Relaxed point defects in Sc3In (P63/mmc)

Each is one defect in a periodic cell, named by the atoms that it adds and removes. Nearby atoms may have rearranged, and its site needn't be the most stable one. Unless it was free, the lattice is the bulk crystal's, which may come from another functional.

One Sc vacancy (In12Sc35, net moment 19.1 μB), relaxed in r2SCAN:
47
Lattice="0 0 10.4336 9.6023 5.5439 0 -9.6023 5.5439 0" pbc="T T T"
Sc -1.635 0.965 1.304
Sc 1.639 1.159 1.304
Sc -3.258 3.73 1.304
In -0.099 3.725 1.304
In -6.402 3.781 1.304
Sc -1.566 6.509 1.304
Sc 1.618 6.515 1.304
Sc 4.783 6.515 1.304
Sc -4.84 6.702 1.304
In -3.101 9.269 1.304
Sc 0.058 9.274 1.304
Sc 1.63 4.545 3.794
Sc 4.772 4.545 3.794
Sc -0.038 1.886 3.932
Sc -7.973 4.646 3.899
Sc -4.83 4.646 3.899
Sc -1.552 4.633 3.916
Sc 7.954 4.633 3.916
Sc -3.162 7.43 3.932
In 0.024 7.401 3.906
Sc 3.201 7.44 3.924
In 6.378 7.401 3.906
In -6.402 7.378 3.958
Sc -1.621 0.962 6.521
Sc -3.213 3.666 6.521
In 0.014 3.707 6.521
Sc 3.201 3.687 6.521
In 6.387 3.707 6.521
Sc 1.56 6.441 6.521
Sc 4.842 6.441 6.521
Sc -7.981 6.47 6.521
Sc -4.822 6.47 6.521
Sc -1.58 6.506 6.521
Sc 0.012 9.21 6.521
In 3.201 9.231 6.521
Sc -0.038 1.886 9.11
Sc -7.973 4.646 9.143
Sc -4.83 4.646 9.143
Sc -1.552 4.633 9.126
Sc 7.954 4.633 9.126
In -6.402 7.378 9.084
Sc -3.162 7.43 9.11
In 0.024 7.401 9.136
Sc 3.201 7.44 9.118
In 6.378 7.401 9.136
Sc 1.63 4.545 9.248
Sc 4.772 4.545 9.248

One In vacancy (In11Sc36, net moment 24.9 μB), relaxed in r2SCAN:
47
Lattice="0 0 10.4336 9.6023 5.5439 0 -9.6023 5.5439 0" pbc="T T T"
Sc -3.207 3.659 1.303
Sc 3.233 3.659 1.303
Sc -7.967 6.436 1.303
Sc 7.992 6.436 1.303
Sc -4.83 6.469 1.303
Sc -1.584 6.468 1.303
Sc 1.61 6.469 1.303
Sc 4.854 6.468 1.303
In -3.188 9.217 1.303
Sc 0.012 9.171 1.303
In 3.214 9.217 1.303
In -3.168 1.837 3.901
Sc 0.013 1.846 3.926
Sc -4.815 4.585 3.909
Sc -1.57 4.588 3.927
Sc 1.595 4.588 3.926
Sc 4.841 4.585 3.909
In 0.012 7.347 3.901
In -6.409 7.381 3.901
Sc -3.191 7.399 3.908
Sc 3.216 7.399 3.909
Sc -1.612 10.124 3.909
Sc 1.637 10.125 3.909
Sc -3.188 3.648 6.519
Sc 3.213 3.648 6.519
In 0.012 3.673 6.519
Sc -7.967 6.458 6.519
Sc -4.816 6.461 6.519
Sc -1.566 6.459 6.519
Sc 1.591 6.458 6.519
Sc 4.842 6.461 6.519
Sc 7.993 6.458 6.519
In -3.188 9.217 6.519
Sc 0.013 9.185 6.519
In 3.213 9.217 6.519
In -3.168 1.837 9.138
Sc 0.013 1.846 9.112
Sc -4.815 4.585 9.13
Sc -1.57 4.588 9.112
Sc 1.595 4.588 9.113
Sc 4.841 4.585 9.13
In 0.012 7.347 9.138
In -6.409 7.381 9.137
Sc -3.191 7.399 9.131
Sc 3.216 7.399 9.13
Sc -1.612 10.124 9.13
Sc 1.637 10.125 9.13
